Relaxed structures: amorphous Ta46Hf36Zr18 oxide

A learned potential made each cell by melting and quenching, and DFT then relaxed it at 0 K.

A cell of the glass, with its volume free (Hf11O69Ta14Zr6), relaxed in r2SCAN+rVV10:
100
Lattice="10.6261 0 0 0 10.6261 0 0 0 10.6261" pbc="T T T"
O 9.1 1.192 0.017
O 8.268 8.659 0.146
Zr 7.494 0.054 0.191
Zr 3.68 4.505 0.192
Ta 10.092 2.79 0.264
O 5.703 9.474 0.261
O 1.154 1.541 0.361
O 0.866 9.394 0.426
O 8.229 3.564 0.603
O 5.691 4.281 0.563
O 6.188 1.622 0.831
O 6.378 6.893 0.792
Hf 9.946 8.114 1.112
O 9.165 6.16 1.228
O 0.176 4.303 1.479
Hf 7.302 5.248 1.64
O 0.943 6.669 1.6
Ta 4.483 1.666 1.763
Hf 1.107 0.203 1.892
O 3.539 5.626 1.906
O 4.177 8.329 1.908
O 3.14 0.419 1.964
Ta 6.027 8.469 2.018
O 10.307 1.918 2.181
O 7.225 10.108 2.245
O 9.904 9.824 2.257
O 3.662 3.215 2.42
Hf 2.633 7.331 2.661
Ta 10.443 5.51 3.029
O 7.031 7.088 3.072
O 1.476 8.908 3.092
O 6.075 4.503 3.155
O 9.793 7.499 3.21
O 5.421 1.211 3.346
O 8.525 4.936 3.416
O 7.976 2.055 3.46
Hf 4.113 4.733 3.728
O 1.604 5.927 3.883
O 5.745 9.204 3.865
O 0.85 0.547 3.957
Ta 6.955 0.342 4.118
Ta 9.968 1.972 4.092
O 0.225 3.742 4.086
O 4.144 6.834 4.091
Ta 10.342 9.23 4.15
O 9.013 0.115 4.493
Hf 7.162 3.604 4.732
Hf 8.123 6.7 4.763
O 10.083 6.01 5.12
Ta 4.905 8.08 5.342
O 5.252 4.081 5.396
O 2.851 4.19 5.36
O 9.009 8.41 5.356
O 3.592 1.562 5.61
O 6.517 1.798 5.557
O 8.883 2.764 5.577
O 3.589 9.366 5.639
O 0.819 9.217 5.685
Hf 1.009 4.989 5.816
Zr 2.055 0.153 5.891
O 6.665 7.577 5.901
O 6.771 10.104 5.927
O 0.386 1.657 6
O 7.728 5.103 6.053
Ta 4.01 3.059 6.546
O 4.275 6.815 6.644
O 10.345 4.134 7.106
Zr 8.396 9.101 7.177
O 8.478 0.69 7.344
Ta 6.417 0.902 7.333
Ta 9.716 2.203 7.309
O 1.786 5.969 7.391
O 4.78 0.025 7.67
O 5.51 2.663 7.742
O 1.728 0.342 7.882
O 2.644 2.876 7.862
Hf 8.692 5.15 7.91
O 8.453 7.172 8.026
O 8.184 3.161 8.225
O 10.039 9.432 8.192
Ta 3.414 6.443 8.261
O 2.845 8.372 8.522
O 6.87 9.321 8.559
O 4.249 4.826 8.805
O 0.147 2.18 8.951
O 5.047 7.463 9.104
Zr 1.112 9.233 9.083
O 6.775 1.17 9.223
Hf 4.513 9.461 9.212
O 7.198 5.323 9.301
Ta 2.218 1.757 9.373
Hf 6.998 7.393 9.537
O 9.948 4.613 9.63
Zr 6.673 3.186 9.8
O 0.149 7.3 9.826
O 2.991 0.001 9.873
O 2.553 6.216 10.144
O 1.721 3.858 10.226
O 3.817 2.381 10.441
Ta 0.702 5.589 10.516

A cell of the glass, with its volume free (Hf11O67Ta14Zr5), relaxed in r2SCAN+rVV10:
97
Lattice="10.7344 0 0 0 10.7344 0 0 0 10.7344" pbc="T T T"
O 6.476 5.38 0.042
O 7.779 0.633 0.176
O 1.872 1.154 0.254
O 4.395 1.709 0.693
Ta 0.99 2.985 0.7
O 0.179 4.711 0.676
O 10.055 1.947 0.835
Ta 2.929 7.255 0.865
O 5.458 9.964 0.957
O 9.781 6.988 1.116
Ta 7.622 6.63 1.159
O 3.749 5.376 1.313
O 1.295 8.223 1.269
O 6.721 2.976 1.52
O 10.594 10.311 1.551
O 8.417 5.039 1.873
O 2.464 2.973 2.087
O 8.232 8.636 2.068
Hf 6.99 10.317 2.104
O 3.985 7.876 2.305
Hf 10.325 8.514 2.427
Ta 3.814 1.457 2.499
O 2.915 10.538 2.494
Hf 10.028 1.147 2.736
Hf 10.222 5.189 2.664
O 6.623 6.807 2.74
O 0.016 3.127 2.848
O 1.569 5.68 2.797
O 5.605 0.942 2.94
O 8.077 1.086 2.982
Ta 3.197 4.698 3.066
O 4.627 3.278 3.317
Zr 6.681 2.787 3.49
O 9.632 6.931 3.638
O 6.27 9.147 3.685
O 0.964 1.043 3.863
Ta 4.866 7.77 3.985
O 0.965 8.784 3.963
O 4.152 5.93 4.168
O 9.312 9.437 4.204
Hf 7.862 7.907 4.254
Hf 2.339 10.293 4.442
O 3.525 1.185 4.508
O 7.166 4.483 4.498
O 2.295 3.628 4.659
O 10.133 4.573 4.68
Ta 0.5 2.89 4.946
O 3.756 8.876 4.924
O 9.638 1.738 4.972
O 6.231 7.137 5.349
O 7.1 1.951 5.505
Ta 10.599 8.588 5.593
O 8.938 7.456 6.01
Zr 3.588 2.482 6.068
O 4.935 3.844 6.141
Zr 6.313 5.209 6.095
O 0.69 6.995 6.138
O 7.162 10.095 6.15
Ta 8.385 0.898 6.287
O 1.371 1.555 6.253
O 1.4 9.695 6.306
Hf 10.012 5.62 6.443
O 0.524 3.912 6.679
O 4.522 0.793 6.844
O 9.815 10.035 6.753
O 8.166 4.994 7.242
Ta 0.635 0.331 7.54
O 9.766 1.631 7.587
Ta 5.916 10.577 7.555
O 2.793 2.621 7.926
O 7.436 0.932 8.119
O 5.563 8.854 8.243
O 3.197 5.265 8.273
O 5.898 5.437 8.279
O 10.716 5.663 8.437
Zr 1.548 4.214 8.47
O 2.158 0.066 8.72
Ta 7.508 4.969 9.146
O 10.508 0.032 9.387
O 5.129 0.304 9.422
O 5.068 3.086 9.418
O 0.266 2.857 9.527
Hf 3.393 1.602 9.576
O 7.872 3.161 9.621
O 0.295 8.326 9.59
Hf 9.261 1.567 9.679
Zr 4.332 4.973 9.831
O 8.708 6.24 9.831
Ta 10.727 6.614 10.133
Ta 5.19 8.897 10.157
O 2.59 3.555 10.261
O 1.86 6.19 10.32
O 4.397 7.078 10.274
O 6.772 7.996 10.648
O 3.148 9.044 10.587
Hf 1.243 9.948 10.639
Hf 6.297 2.004 10.653

A cell of the glass, with its volume free (Hf11O69Ta14Zr6), relaxed in r2SCAN+rVV10:
100
Lattice="10.8944 0 0 0 10.8944 0 0 0 10.8944" pbc="T T T"
Ta 4.275 9.013 0.253
Hf 0.57 7.781 0.413
O 1.827 5.994 0.555
O 7.242 4.642 0.658
O 9.309 0.466 0.858
O 5.953 9.737 0.919
Hf 8.303 6.376 0.979
O 4.055 7.539 1.394
Zr 0.569 4.419 1.506
O 3.202 10.149 1.587
Hf 3.763 5.396 1.685
O 10.195 6.007 1.731
O 8.059 8.184 1.706
O 4.984 3.748 1.794
O 0.04 2.299 2.073
O 2.359 3.907 2.06
O 0.613 8.729 2.223
Ta 9.212 1.428 2.511
Ta 6.93 9.393 2.537
O 7.972 2.792 2.556
O 5.66 6.055 2.577
Ta 6.564 4.216 2.651
O 3.276 1.525 2.851
O 8.096 5.517 2.938
O 7.856 0.021 2.978
O 5.086 9.278 3.209
Ta 3.538 10.61 3.32
Zr 1.586 2.256 3.536
O 0.898 6.523 3.501
O 0.352 4.192 3.698
O 3.361 5.987 3.674
Hf 4.828 7.371 3.903
Zr 9.787 5.781 3.97
Ta 1.015 8.351 4.031
O 2.923 8.703 4.047
O 1.701 0.065 4.144
O 6.952 8.117 4.14
O 9.893 1.116 4.234
O 5.151 0.464 4.381
O 6.17 4.024 4.474
O 9.843 7.745 4.469
O 2.932 3.555 4.65
Hf 1.852 5.318 4.881
O 1.328 2.084 5.634
O 5.263 6.553 5.722
O 1.68 7.17 5.726
Zr 8.241 8.165 5.732
O 0.626 9.36 5.702
O 8.142 5.683 5.827
O 8.229 10.071 5.811
O 10.736 5.324 5.861
O 8.778 3.085 5.963
Hf 8.916 1.038 6.059
Ta 1.387 0.172 6.213
Ta 5.227 0.287 6.215
O 3.368 0.735 6.209
Hf 6.23 4.815 6.296
O 6.833 1.34 6.529
Ta 2.988 2.995 6.486
O 5.149 9.348 6.468
O 4.825 3.255 6.74
O 10.648 0.593 6.902
O 2.361 4.694 6.919
Ta 9.473 4.506 6.977
Hf 1.107 7.997 7.424
O 9.877 7.986 7.416
O 7.212 7.738 7.522
Hf 5.074 7.664 7.659
O 10.783 3.45 7.917
O 3.092 7.29 7.901
O 1.739 9.933 7.904
O 2.345 1.895 8.102
O 7.231 3.798 8.108
O 5.402 5.676 8.082
O 5.118 0.95 8.22
O 8.606 1.179 8.18
O 9.072 5.654 8.43
Ta 6.793 1.923 8.515
Ta 8.642 7.501 8.878
O 0.897 6.831 9.102
Ta 0.787 2.766 9.433
Zr 2.645 5.88 9.37
O 8.402 9.41 9.381
O 10.826 0.996 9.454
O 4.979 8.316 9.534
Hf 3.776 1.807 9.634
O 2.426 3.872 9.577
O 5.456 2.933 9.777
Hf 6.136 4.902 9.835
Ta 9.079 0.163 9.896
Zr 1.611 10.518 9.925
O 7.231 6.68 10.055
O 3.732 10.758 10.069
O 7.365 1.127 10.166
O 10.824 9.563 10.443
O 9.641 7.238 10.549
O 2.307 8.623 10.533
O 1.994 1.591 10.642
O 4.368 5.505 10.562
O 10.695 3.726 10.66

A cell of the glass, with its volume free (Hf11O67Ta14Zr5), relaxed in r2SCAN+rVV10:
97
Lattice="10.7551 0 0 0 10.7551 0 0 0 10.7551" pbc="T T T"
O 4.572 6.732 0.137
O 4.351 9.855 0.053
O 9.082 10.486 0.085
O 4.48 1.534 0.342
O 9.626 4.834 0.547
Zr 6.484 6.541 0.512
O 1.169 3.348 0.555
O 2.164 1.137 0.692
O 3.914 3.901 0.88
O 7.716 8.141 0.918
O 7.187 4.54 1.12
O 6.835 1.444 1.184
Hf 5.733 3.098 1.258
O 1.619 5.868 1.322
Ta 1.309 7.779 1.376
Ta 8.594 1.084 1.568
O 10.601 8.905 1.634
O 10.593 1.13 1.728
Ta 3.581 10.712 1.651
O 2.611 9.173 1.897
Hf 9.183 4.728 2.474
Hf 1.191 2.445 2.554
O 6.232 6.477 2.574
O 8.288 10.292 2.625
O 5.184 10.475 2.696
O 8.633 2.684 2.75
O 3.507 6.752 2.917
O 0.29 4.272 3.015
O 9.068 6.693 3.054
O 2.607 0.822 3.202
O 5.625 2.894 3.3
Hf 9.477 8.769 3.267
O 2.729 3.517 3.399
O 0.965 7.327 3.36
Zr 2.098 5.503 3.55
Ta 5.093 6.633 3.98
O 7.904 4.751 4.142
Ta 6.365 10.043 4.15
O 7.512 8.473 4.242
O 0.452 1.803 4.285
O 0.285 9.822 4.29
O 7.411 0.776 4.569
Hf 7.534 2.743 4.585
O 4.904 8.405 4.58
O 4.127 5.144 4.731
Hf 4.214 3.137 4.793
Ta 1.535 0.43 4.917
Ta 8.333 6.511 4.974
O 9.682 7.954 5.21
Hf 0.967 8.051 5.354
O 9.999 5.439 5.462
O 6.444 6.341 5.527
O 2.523 9.436 5.506
O 1.982 6.266 5.645
O 5.315 10.616 5.6
O 3.056 1.667 5.675
O 5.991 3.168 5.832
O 9.03 2.88 5.917
Hf 4.342 9.131 6.467
O 1.055 0.858 6.745
O 0.842 3.762 6.891
O 3.515 3.775 6.851
Ta 9.593 4.324 6.934
O 8.394 6.165 7.027
O 6.105 8.297 7.081
O 0.674 8.506 7.246
Ta 2.046 2.381 7.351
Hf 2.733 5.659 7.488
Ta 6.669 6.671 7.818
O 3.539 7.511 7.768
O 5.927 1.361 7.884
Zr 5.712 3.356 7.862
O 7.735 3.829 7.886
O 5.202 5.496 7.904
O 4.157 10.022 8.331
O 1.12 6.338 8.538
O 3.675 2.096 8.768
O 10.029 4.375 8.866
O 9.182 8.43 8.904
Ta 0.399 8.256 9.046
O 1.237 2.065 9.083
Ta 5.084 0.596 9.347
O 2.51 4.424 9.301
O 7.459 5.87 9.544
O 6.3 7.961 9.479
O 0.604 10.057 9.54
Hf 4.064 8.188 9.681
O 6.721 10.531 9.72
O 6.176 3.23 9.89
Zr 8.235 3.937 9.944
Ta 7.949 9.145 10.124
Hf 0.643 5.185 10.284
O 2.15 8.16 10.272
Zr 0.18 1 10.44
Ta 2.885 2.866 10.468
O 9.146 2.162 10.577
O 10.738 7.115 10.661

A cell of the glass, with its volume free (Hf11O69Ta14Zr6), relaxed in r2SCAN+rVV10:
100
Lattice="10.8649 0 0 0 10.8649 0 0 0 10.8649" pbc="T T T"
O 7.089 0.291 0.184
Hf 1.596 8.289 0.227
Ta 1.96 1.222 0.29
O 2.414 10.276 0.271
O 0.573 6.554 0.493
O 5.025 9.479 0.467
O 4.142 5.25 0.617
O 10.038 3.804 0.903
Hf 4.735 7.335 0.931
O 0.204 1.537 1.037
O 6.637 5.791 1.001
Ta 8.119 6.992 1.029
O 9.13 8.671 1.001
O 3.117 2.173 1.481
O 1.723 4.339 1.68
O 6.643 8.18 1.683
Ta 6.38 10.264 1.653
Ta 0.219 5.423 1.949
O 2.95 7.871 1.864
O 0.589 9.102 1.941
Ta 3.571 4.006 1.958
O 9.209 6.1 2.196
O 7.897 1.71 2.28
O 5.417 3.431 2.282
O 5.321 0.846 2.402
Zr 9.724 2.464 2.56
O 7.936 10.23 2.692
Ta 9.648 9.414 2.76
O 5.022 6.647 2.958
O 8.03 3.869 3.101
O 10.214 0.431 3.303
O 0.926 6.529 3.304
Ta 6.535 2.428 3.386
Hf 1.817 8.271 3.437
O 10.461 4.18 3.516
O 5.31 9.454 3.465
O 2.424 10.521 3.693
O 3.247 4.416 3.777
O 8.461 8.108 3.758
Ta 4.25 0.177 3.99
Zr 6.166 7.623 4.077
O 4.053 2.011 4.435
O 10.756 9.01 4.402
O 1.434 2.131 4.621
O 6.274 0.839 4.726
Ta 8.892 4.499 4.706
Hf 0.678 0.332 4.838
O 7.417 5.911 4.854
O 3.189 8.126 4.913
O 9.294 2.58 5.015
O 6.545 3.476 5.011
Ta 2.794 3.313 5.286
O 9.961 5.972 5.524
Zr 9.151 7.794 5.662
O 4.25 10.411 5.847
O 1.443 4.558 5.965
O 5.467 6.793 6.027
O 7.041 8.87 6.02
O 4.353 4.27 6.241
Ta 6.067 4.953 6.154
O 1.558 9.948 6.182
Hf 6.236 10.64 6.43
O 10.662 0.879 6.643
Ta 3.066 8.843 6.644
O 8.242 4.135 6.699
Hf 9.24 2.23 7.042
O 7.792 0.853 7.103
O 2.813 2.362 7.092
O 10.1 8.856 7.082
O 2.081 7.25 7.169
Ta 1.195 5.643 7.473
O 8.273 7.015 7.465
O 4.646 8.718 7.816
O 6.425 5.368 8.019
Hf 6.286 7.545 7.966
Zr 0.52 10.352 8.123
O 10.388 3.732 8.238
O 2.529 9.912 8.333
Zr 8.775 5.175 8.437
O 10.548 6.322 8.416
O 5.678 0.099 8.453
O 2.423 4.819 8.549
Ta 3.13 2.957 8.83
Hf 9.415 8.242 8.93
O 7.397 8.977 8.901
O 8.907 1.869 9.147
O 9.502 10.264 9.126
Hf 7.676 0.198 9.177
O 4.836 3.473 9.286
O 0.72 1.015 9.462
O 0.478 8.708 9.488
Hf 4.092 9.999 9.574
O 3.435 1.208 9.71
O 5.66 6.927 9.816
O 7.84 4.183 9.85
Hf 10.467 2.709 10.101
Zr 5.998 4.912 10.136
O 8.584 6.692 10.073
O 1.716 3.069 10.183
O 3.357 8.016 10.206

A cell of the glass, with its volume free (Hf11O67Ta14Zr5), relaxed in r2SCAN+rVV10:
97
Lattice="10.9314 0 0 0 10.9314 0 0 0 10.9314" pbc="T T T"
O 10.416 7.416 0.027
O 1.009 1.294 0.23
O 7.733 7.666 0.257
O 7.811 2.697 0.455
O 8.025 0.085 0.619
Ta 10.701 5.813 0.97
O 1.808 7.148 0.959
O 9.033 5.118 1.074
Zr 7.071 4.603 1.334
Ta 7.538 9.196 1.28
O 0.557 9.816 1.269
O 3.128 2.506 1.476
O 3.95 10.799 1.586
Ta 5.036 1.525 1.702
O 3.176 5.341 1.768
Ta 1.258 2.017 1.899
O 5.385 3.446 1.91
O 10.383 2.615 2.008
O 9.205 9.194 2.011
O 6.208 6.112 2.139
Zr 8.531 1.783 2.287
O 6.575 0.991 2.565
O 0.341 5.852 2.749
O 6.578 8.863 2.827
O 1.407 0.51 3.045
Hf 2.34 6.897 3.015
O 3.9 8.274 2.99
O 7.806 3.484 3.091
Zr 3.687 3.887 3.111
O 1.67 3.564 3.24
Hf 10.655 9.831 3.243
Hf 3.043 10.112 3.3
O 1.504 8.776 3.464
O 4.155 1.683 3.631
Hf 5.624 7.289 3.631
O 9.495 0.644 3.658
O 4.001 5.913 4.052
O 9.615 8.382 4.29
Hf 0.457 4.557 4.637
O 1.665 6.18 4.765
O 9.509 4.847 4.945
O 6.707 5.913 4.853
Hf 7.707 4.11 5.037
O 3.681 10.568 5.105
O 0.272 2.599 5.217
O 3.807 3.64 5.213
O 10.892 10.316 5.301
Ta 4.403 1.671 5.535
O 5.394 8.013 5.546
O 6.202 2.53 5.565
Ta 10.156 1.166 5.688
O 8.58 2.361 6.02
Hf 3.286 5.598 6.003
Ta 9.393 8.996 5.985
O 8.433 10.823 6.241
O 5.653 0.234 6.298
O 7.899 8.01 6.392
O 1.499 4.779 6.746
Ta 6.444 6.727 6.747
O 3.04 7.548 6.678
O 2.937 1.763 6.771
Hf 4.311 9.357 6.825
Ta 7.14 1.277 6.969
O 7.46 4.821 6.955
O 10.668 8.028 6.963
O 4.936 5.591 7.092
O 10.721 0.862 7.417
O 2.467 9.875 7.514
Hf 1.501 8.218 7.784
O 5.177 2.245 7.931
O 5.571 8.032 8.027
Ta 3.432 2.449 8.497
O 7.516 6.587 8.503
O 7.268 0.265 8.602
O 1.289 2.653 8.624
O 7.672 2.734 8.554
O 4.742 10.266 8.595
Zr 0.893 4.586 8.66
Ta 7.954 4.661 8.776
O 9.813 4.75 8.889
Zr 0.729 0.744 9.199
O 1.692 6.67 9.18
O 3.142 4.243 9.269
O 0.505 9.529 9.276
O 3.042 1.006 9.626
O 9.747 1.211 9.79
Hf 6.214 7.404 9.882
Ta 7.956 1.294 10.057
O 6.785 5.019 10.259
Ta 4.336 10.415 10.337
O 4.545 6.669 10.482
O 2.859 9.223 10.503
Hf 2.923 5.725 10.739
O 5.496 1.131 10.814
O 5.833 9.276 10.847
O 0.917 4.698 10.866
Ta 0.995 8.664 10.92
